Relaxed structures: amorphous Sn70Al16W14 oxide

A learned potential made each cell by melting and quenching, and DFT then relaxed it at 0 K.

A cell of the glass, with its volume free (Al6O67Sn23W4), relaxed in r2SCAN+rVV10:
100
Lattice="10.8123 0 0 0 10.8123 0 0 0 10.8123" pbc="T T T"
O 1.654 4.603 0.086
O 1.659 10.253 0.184
O 3.872 2.627 0.326
O 4.47 5.475 0.331
Al 2.778 5.972 0.472
O 9.585 4.551 0.573
Sn 6.208 0.23 0.977
O 6.746 2.198 1.026
Sn 5.38 3.765 1.04
Sn 1.058 8.316 1.045
W 8.951 6.093 1.164
Al 8.55 2.031 1.307
Sn 2.123 3.087 1.335
O 10.309 9.658 1.374
O 10.524 6.856 1.544
O 8.325 8.266 1.466
O 8.122 0.238 1.705
O 10.302 1.876 1.841
Sn 0.749 0.312 1.961
O 2.267 6.761 1.991
O 4.928 10.681 2.355
O 2.093 1.581 2.578
O 7.98 5.793 2.646
O 1.762 9.461 2.614
O 0.583 4.192 2.718
O 3.212 4.281 2.68
W 8.884 9.448 2.821
O 8.506 3.202 2.927
O 5.749 3.756 2.997
Al 10.23 2.988 3.197
Sn 1.733 5.587 3.595
O 10.079 10.736 3.62
O 4.205 8.184 3.741
O 9.629 8.159 3.806
O 7.344 9.534 3.774
Al 4.425 4.347 4.092
Sn 7.465 4.499 4.144
Sn 5.331 9.886 4.111
Sn 2.423 8.889 4.403
O 1.113 7.285 4.482
O 10.394 2.231 4.743
O 5.803 5.551 4.659
O 3.431 5.752 4.814
O 6.17 0.796 4.857
O 3.548 10.635 4.976
Al 4.779 6.996 5.22
O 3.67 3.278 5.448
O 1.266 4.688 5.422
Al 10.531 8.101 5.404
O 0.895 9.542 5.521
O 6.919 3.214 5.604
O 9.254 4.531 5.638
O 5.807 8.464 5.566
Sn 10.446 0.313 5.661
O 8.145 6.912 5.772
O 3.312 8.076 6.076
O 9.36 9.43 6.054
Sn 3.259 1.399 6.184
O 1.275 1.464 6.269
W 6.862 1.583 6.344
Sn 0.099 3.344 6.326
O 8.738 1.235 6.44
Sn 7.572 8.674 6.398
Sn 2.856 4.839 6.764
O 10.448 7.167 6.939
O 6.821 10.457 7.032
O 5.044 1.662 7.101
O 4.621 6.39 7.054
Sn 8.893 5.747 7.211
O 1.4 3.803 7.853
O 2.237 6.431 7.905
W 3.533 8.002 7.894
O 9.788 3.093 8.02
O 7.217 5.247 8.025
O 4.421 9.586 7.987
O 10.617 0.319 8.194
O 7.056 1.958 8.222
O 4.112 4.133 8.241
O 3.002 1.236 8.339
O 7.304 8.268 8.406
O 1.927 8.929 8.384
Sn 8.926 1.363 8.714
Sn 0.581 7.261 8.713
Sn 5.503 5.531 8.899
O 10.223 5.559 8.905
Sn 6.155 10.024 8.862
Sn 4.671 2.363 9.102
Sn 1.472 0.353 9.252
O 4.553 7.296 9.292
O 8.096 10.561 9.575
Sn 0.056 3.747 9.693
O 6.009 3.794 9.915
O 10.243 8.35 9.911
O 5.284 0.655 9.97
Sn 8.287 8.605 10.225
O 1.136 2.105 10.388
O 9.197 2.312 10.418
O 1.858 7.23 10.378
O 7.926 6.556 10.541
O 6.336 9.235 10.765

A cell of the glass, with its volume free (Al4O67Sn23W5), relaxed in r2SCAN+rVV10:
99
Lattice="10.9233 0 0 0 10.9233 0 0 0 10.9233" pbc="T T T"
O 1.02 6.982 0.156
Sn 1.399 2.912 0.372
O 8.085 2.422 0.536
Sn 4.596 3.88 0.482
O 10.846 9.655 0.488
O 5.59 5.649 0.644
O 5.265 8.832 0.552
Sn 1.603 10.709 0.646
O 3.636 0.229 0.732
O 7.882 10.371 0.813
Al 9.15 3.846 0.939
O 8.825 5.627 1.156
O 3.427 6.841 1.217
O 10.814 3.608 1.283
O 2.767 4.07 1.604
O 7.267 7.74 1.624
Sn 9.082 9.012 1.596
Sn 6.818 1.193 1.701
O 5.659 2.871 1.786
W 5.582 7.123 1.782
O 2.311 9.226 1.774
O 1.483 1.337 1.873
Sn 4.323 9.934 2.137
Sn 1.584 7.439 2.168
O 10.453 7.8 2.442
O 5.81 0.045 2.892
O 8.869 4.022 2.94
O 0.818 5.721 2.96
Sn 9.634 6.021 3.023
O 4.705 8.223 3.055
O 8.107 1.628 3.169
O 5.869 6.073 3.247
Al 2.059 1.296 3.509
Sn 2.157 4.306 3.46
O 8.962 9.842 3.501
O 3.171 10.774 3.653
O 0.911 2.822 3.826
O 8.304 7.239 3.945
O 3.428 2.472 4.047
W 8.057 3.047 4.303
O 1.919 7.983 4.313
O 3.339 5.414 4.497
O 1.108 0.513 4.848
O 6.436 2.113 5.009
O 7.208 4.503 4.954
O 9.92 5.517 4.998
Sn 6.78 6.507 5.013
W 8.559 9.258 5.179
Sn 2.385 9.76 5.168
W 4.664 2.113 5.398
O 9.348 2.646 5.459
O 6.899 8.676 5.474
Sn 0.378 2.246 5.668
Sn 2.735 6.621 5.907
O 4.274 0.557 6.035
O 9.769 8.207 5.959
O 5.303 6.403 6.347
O 3.587 8.433 6.29
O 8.723 10.695 6.284
O 1.663 3.508 6.372
O 0.783 6.678 6.553
O 4.416 3.27 6.705
W 9.958 6.203 6.676
O 8.001 6.437 6.768
O 2.039 10.187 7.103
O 10.782 1.34 7.343
O 10.04 4.535 7.387
O 2.982 5.67 7.629
Al 9.224 0.337 7.943
Sn 2.698 3.768 8.081
Sn 6.126 6.737 8.103
Sn 3.407 9.092 8.228
O 2.887 1.71 8.31
Sn 1.215 0.489 8.491
O 8.98 2.166 8.553
O 9.941 6.874 8.635
O 10.486 10.089 8.637
Al 10.157 3.526 8.796
O 4.95 10.292 8.811
O 7.716 0.089 8.921
O 1.83 7.92 8.878
O 7.173 8.132 9.047
O 4.422 7.512 9.071
O 0.963 3.621 9.289
O 6.956 5.389 9.254
O 5.494 2.768 9.468
Sn 7.328 2.008 9.636
Sn 10.9 8.359 9.737
O 2.434 10.293 9.667
Sn 4.199 0.998 9.812
O 3.468 4.779 9.891
O 9.268 4.309 10.069
Sn 8.545 6.225 10.1
Sn 6.622 9.695 10.143
Sn 2.852 6.643 10.158
O 0.717 1.208 10.33
O 3.264 2.486 10.73
O 9.136 8.029 10.73
O 6.032 0.697 10.765

A cell of the glass, with its volume free (Al6O70Sn23W5), relaxed in r2SCAN+rVV10:
104
Lattice="10.9693 0 0 0 10.9693 0 0 0 10.9693" pbc="T T T"
Sn 4.55 2.1 0.017
O 3.799 0.173 0.331
O 5.358 6.698 0.349
O 1.241 10.203 0.316
Al 10.712 0.458 0.452
W 2.833 9.681 0.785
O 9.395 1.828 0.929
O 0.399 4.121 0.964
O 7.857 4.411 0.96
W 3.641 6.824 1.015
O 6.316 1.653 1.1
O 7.236 8.639 1.05
O 9.714 10.118 1.161
O 2.142 7.893 1.393
O 8.883 6.455 1.608
Sn 9.231 8.426 1.838
O 4.361 8.521 1.84
O 3.882 2.36 1.928
O 0.582 1.296 2.033
Sn 10.488 3.001 2.27
O 3.67 5.662 2.392
O 2.537 10.485 2.629
Sn 7.603 5.211 2.814
Sn 6.156 8.733 2.783
Sn 2.3 1.599 3.021
Sn 5.622 1.654 3.04
O 10.878 7.941 3.023
O 6.13 6.634 3.148
O 5.341 10.554 3.069
O 9.051 3.784 3.337
O 1.36 3.324 3.481
O 6.389 3.533 3.496
O 8.074 8.703 3.475
Sn 4.35 6.363 4.218
O 3.901 1.302 4.263
Sn 3.621 10.136 4.258
O 7.101 1.147 4.379
O 4.587 8.402 4.465
O 0.097 5.586 4.557
O 2.312 6.525 4.552
W 0.437 7.396 4.641
O 9.956 10.334 4.805
O 1.156 1.043 4.865
Sn 1.815 4.582 4.936
O 7.693 5.197 4.931
O 1.611 8.913 4.854
Sn 7.837 3.059 5.002
O 9.599 2.052 5.1
O 3.884 4.553 5.126
O 6.586 9.605 5.318
O 9.694 7.535 5.358
Sn 8.499 9.062 5.454
W 10.642 0.752 5.757
Al 6.722 0.335 6.024
O 5.273 6.493 6.016
O 3.036 10.611 6.102
O 6.696 2.054 6.538
O 1.194 3.947 6.677
O 8.663 3.817 6.819
Al 4.722 4.929 6.759
O 0.717 7.476 6.769
O 7.538 7.739 6.814
Sn 5.54 8.421 6.76
O 8.352 10.747 6.819
Sn 7.937 5.769 6.86
Sn 1.771 9.195 6.923
O 0.252 10.524 7.15
O 3.518 8.255 7.203
O 5.433 10.559 7.15
O 4.37 3.212 7.372
O 10.556 1.764 7.575
O 6.343 4.741 7.553
O 9.875 5.819 7.676
O 3.375 5.486 7.846
Sn 3.723 0.414 7.864
O 2.173 1.692 7.957
Sn 10.219 3.708 8.048
Sn 2.574 3.634 8.205
Sn 6.195 2.781 8.293
O 9.666 8.598 8.516
O 5.407 7.512 8.64
Al 0.751 0.693 8.719
W 10.718 7.214 8.659
O 2.216 10.304 8.655
Sn 8.521 10.644 8.844
Sn 3.404 7.184 8.921
O 4.939 1.304 9.148
O 1.433 7.778 9.064
O 7.747 1.56 9.205
O 0.857 4.179 9.175
O 7.009 9.579 9.347
O 10.25 10.953 9.641
O 7.863 6.436 9.723
O 9.095 3.952 9.777
O 6.007 3.419 10.184
Sn 6.639 7.845 10.229
O 0.796 1.628 10.335
O 3.007 3.238 10.268
O 10.378 6.468 10.259
O 3.631 8.596 10.417
O 2.919 6.005 10.532
Al 1.238 3.286 10.682
Al 8.883 5.516 10.835
Sn 7.829 2.639 10.965

A cell of the glass, with its volume free (Al6O67Sn23W4), relaxed in r2SCAN+rVV10:
100
Lattice="10.7245 0 0 0 10.7245 0 0 0 10.7245" pbc="T T T"
O 5.786 6.76 0.088
O 0.193 2.622 0.204
O 7.875 3.38 0.642
O 3.396 5.729 0.708
O 2.634 0.193 0.894
O 8.482 0.494 0.912
O 0.261 5.406 0.901
O 0.296 7.954 0.911
Sn 9.65 9.534 0.879
Sn 4.318 7.515 1.142
Sn 1.852 2.021 1.343
O 7.839 8.719 1.264
O 5.46 1.325 1.438
Sn 9.264 2.245 1.464
Sn 6.657 10.447 1.477
Sn 6.164 3.206 1.787
O 5.072 9.252 1.886
O 2.595 8.47 1.964
O 1.804 3.88 2.314
Al 3.18 5.141 2.384
O 0.138 1.392 2.479
O 4.328 3.756 2.645
O 9.513 3.916 2.566
W 0.195 4.964 2.624
Sn 3.495 10.305 2.58
O 7.617 2.274 2.933
O 10.222 9.402 2.866
O 6.673 4.877 3.03
O 4.418 6.454 2.967
O 2.939 1.495 3.097
O 1.808 6.098 3.193
Sn 0.987 7.976 3.163
O 10.032 6.487 3.293
O 7.027 10.441 3.472
O 6.744 7.614 3.581
Al 3.792 2.739 4.028
O 1.857 9.913 3.996
Sn 10.717 0.184 4.105
W 5.914 6.067 4.13
O 4.384 9.832 4.327
O 0.37 3.597 4.362
Sn 7.254 1.394 4.686
O 5.276 2.189 4.75
Sn 6.308 9.186 4.891
O 9.137 0.807 5.037
O 0.243 8.087 5.088
O 2.76 3.353 5.334
O 4.831 5.144 5.329
Sn 9.201 7.03 5.273
Al 3.085 10.162 5.411
O 1.053 1.035 5.639
O 7.32 6.042 5.584
O 5.318 7.622 5.691
O 8.216 8.752 5.742
O 9.738 5.205 5.757
W 0.793 2.904 5.915
O 6.313 0.111 6.035
O 2.313 6.567 6.239
O 3.398 0.804 6.478
O 7.147 2.431 6.541
O 9.779 2.75 6.747
O 2.378 9.332 6.702
Sn 5.115 1.814 6.807
Sn 3.26 4.952 6.794
O 1.199 4.259 6.999
Sn 1.098 7.879 7.063
Sn 6.162 6.665 7.243
O 9.808 7.311 7.363
Al 1.714 0.223 7.5
Sn 9.067 4.627 7.478
O 0.178 9.798 7.544
Al 8.43 1.86 7.654
O 4.305 3.446 7.732
Sn 8.956 9.232 7.712
O 4.908 9.175 7.77
O 1.245 1.923 7.942
O 8.351 0.266 8.236
O 7.286 5.263 8.227
O 4.565 6.008 8.19
O 7.222 8.044 8.238
O 5.174 1.032 8.709
O 8.411 3.177 8.847
O 2.39 4.984 8.897
O 10.439 4.922 8.975
O 2.691 10.483 8.995
O 1.2 7.675 9.169
W 4.614 10.098 9.157
Sn 1.169 3.416 9.259
Sn 4.097 4.621 9.774
O 9.233 8.506 9.755
Al 7.535 4.388 9.918
Sn 10.384 6.656 10.072
O 6.125 9.705 10.234
Sn 7.331 7.777 10.252
O 3.68 8.647 10.289
O 8.436 6.021 10.424
Sn 1.773 9.274 10.445
O 2.798 2.979 10.514
O 5.798 4.047 10.547
O 0.275 10.528 10.603

A cell of the glass, with its volume free (Al4O67Sn23W5), relaxed in r2SCAN+rVV10:
99
Lattice="10.6324 0 0 0 10.6324 0 0 0 10.6324" pbc="T T T"
O 7.171 1.569 0.12
O 10.19 0.001 0.203
O 9.416 2.701 0.233
O 8.439 5.351 0.183
O 4.262 7.213 0.305
W 5.044 8.935 0.333
Sn 7.489 3.647 0.393
Sn 4.059 3.348 0.611
Sn 2.495 6.189 0.56
O 5.733 4.638 0.789
O 0.686 5.196 0.771
Sn 0.651 3.127 0.893
O 2.412 2.229 1.209
Sn 9.767 6.44 1.164
O 6.456 9.618 1.167
O 3.72 9.762 1.214
O 0.685 8.765 1.487
O 4.875 1.855 1.665
O 3.199 4.723 1.866
Sn 6.751 0.906 2.038
Al 10.253 10.22 2.01
O 8.25 7.3 2.169
O 7.326 3.016 2.322
O 8.611 0.13 2.518
Sn 3.292 0.724 2.515
O 0.923 0.697 2.634
O 2.695 7.072 2.557
O 5.428 7.061 2.928
O 0.294 3.271 3.019
O 0.058 6.386 3.071
O 5.242 0.12 3.283
Sn 1.243 8.17 3.374
O 7.276 5.193 3.505
Sn 3.932 5.71 3.461
W 7.12 7.055 3.533
O 10.205 9.233 3.604
O 2.685 9.679 3.741
O 5.015 4.006 3.863
O 7.214 8.818 3.986
O 7.232 1.484 4.051
O 2.813 2.095 4.056
W 7.095 3.408 4.238
Sn 0.791 1.621 4.421
Sn 0.321 4.761 4.362
Sn 8.638 10.089 4.606
O 8.799 3.619 4.673
O 2.367 4.971 4.701
Al 5.781 0.622 4.876
Al 3.984 3.055 4.995
O 4.067 0.447 5.446
O 9.742 0.951 5.382
O 5.625 2.336 5.436
O 4.483 6.103 5.407
O 1.721 7.984 5.441
O 7.343 6.763 5.477
O 9.966 5.985 5.597
O 4.532 8.561 5.718
W 3.072 9.638 5.692
O 1.391 0.101 5.813
O 0.72 3.206 5.793
O 6.96 10.478 5.914
O 6.895 4.18 6.17
O 9.548 9.116 6.195
Sn 5.721 7.169 6.624
O 3.934 3.663 6.714
Sn 3.072 5.48 6.721
Sn 8.436 5.344 6.843
Sn 0.222 7.528 6.81
Al 10.528 10.507 6.844
O 1.32 5.871 7.407
Sn 5.907 2.901 7.477
O 3.097 9.802 7.539
O 4.964 1.05 7.635
O 2.174 1.748 7.687
O 6.619 8.536 7.704
Sn 0.396 3.021 7.834
O 9.292 3.924 7.885
O 9.319 6.878 7.902
Sn 6.58 10.485 7.889
O 4.356 6.487 7.98
O 10.207 1.142 8.108
O 7.474 1.658 8.095
O 6.935 6.114 8.089
O 0.481 9.173 8.054
W 3.241 0.771 8.688
Sn 8.029 7.818 9.091
O 8.116 9.904 9.111
O 6.187 3.884 9.16
O 4.977 9.892 9.438
O 1.198 3.212 9.598
Sn 8.89 1.067 9.684
O 4.034 2.045 9.69
Sn 5.402 5.784 9.668
O 3.522 4.869 9.922
O 1.75 7.424 9.885
O 2.167 10.582 9.874
Sn 0.724 9.078 10.07
O 6.446 7.511 10.258
O 9.588 7.876 10.399

A cell of the glass, with its volume free (Al6O67Sn23W4), relaxed in r2SCAN+rVV10:
100
Lattice="10.9047 0 0 0 10.9047 0 0 0 10.9047" pbc="T T T"
O 1.54 0.408 0.343
O 10.198 5.144 0.528
O 0.222 2.544 0.577
W 9.356 9.242 0.554
Sn 5.852 4.763 0.824
O 9.053 7.509 0.77
O 5.592 2.55 0.868
O 2.688 8.83 1.126
Sn 1.006 4.209 1.329
O 8.117 1.808 1.401
O 2.436 5.63 1.443
O 5.092 6.511 1.515
Al 1.701 7.326 1.5
O 8.165 10.05 1.594
O 10.767 9.474 1.752
O 7.43 5.475 1.982
O 3.72 0.557 2.192
Sn 1.74 1.082 2.18
Sn 9.388 5.91 2.198
O 2.316 2.954 2.297
O 4.809 4.15 2.452
O 5.555 8.968 2.475
O 0.368 6.641 2.612
Sn 4.755 2.18 2.776
O 10.394 4.126 2.926
Sn 3.705 9.461 2.918
Sn 7.932 0.6 3.037
O 10.755 1.108 2.967
Sn 3.778 5.762 3.049
Sn 6.429 7.257 3.073
O 2.618 7.566 3.218
O 6.092 0.885 3.362
O 8.495 7.203 3.491
O 1.927 10.389 3.5
Sn 10.887 10.048 3.753
O 8.888 10.064 4.12
Sn 10.374 2.676 4.306
O 5.186 6.356 4.292
O 2.407 5.173 4.437
Al 1.259 6.784 4.358
O 8.689 1.634 4.648
O 4.366 2.671 4.635
O 0.126 8.29 4.603
O 6.718 8.48 4.886
O 4.322 9.795 4.986
O 1.339 2.325 5.069
Sn 9.309 7.508 5.311
O 10.878 6.005 5.416
O 10.796 0.091 5.615
Sn 2.995 3.532 5.644
O 2.358 7.608 5.814
Al 8.778 10.857 5.82
W 5.759 9.467 6.015
O 6.959 10.835 5.958
O 10.044 3.462 6.13
O 8.27 6.24 6.277
O 8.894 9.087 6.536
Sn 1.161 1.07 6.76
O 3.097 1.577 6.791
Al 0.049 4.889 6.806
O 1.719 4.2 7.08
O 5.419 8.011 7.111
O 7.478 3.488 7.229
O 4.322 4.013 7.345
O 9.165 0.521 7.497
W 1.907 7.737 7.497
O 0.546 8.94 7.493
Sn 9.092 2.572 7.79
O 0.774 6.346 7.914
Al 8.402 6.026 7.952
O 5.268 10.424 7.959
O 0.175 2.258 8.174
O 3.268 6.41 8.207
O 9.74 4.797 8.302
Sn 9.632 9.431 8.352
Sn 3.995 1.043 8.522
Sn 6.037 3.926 8.462
O 6.745 5.869 8.527
O 1.74 0.274 8.616
O 2.915 8.778 8.629
Sn 2.904 4.485 8.779
Sn 5.104 6.998 8.794
O 9.369 7.296 8.814
O 5.658 2.077 9.1
O 2.922 2.563 9.504
O 8.518 1.972 9.637
Al 5.476 9.953 9.728
Sn 10.774 6.104 9.774
Sn 1.081 1.832 9.897
O 4.688 5.032 9.861
O 8.369 9.586 9.885
O 1.336 4.63 10.01
O 5.629 8.285 10.097
O 10.782 9.737 10.051
O 3.892 10.681 10.131
O 7.081 3.895 10.347
Sn 2.051 9.618 10.29
O 6.499 0.197 10.632
O 1.06 7.461 10.685
W 7.098 1.875 10.793
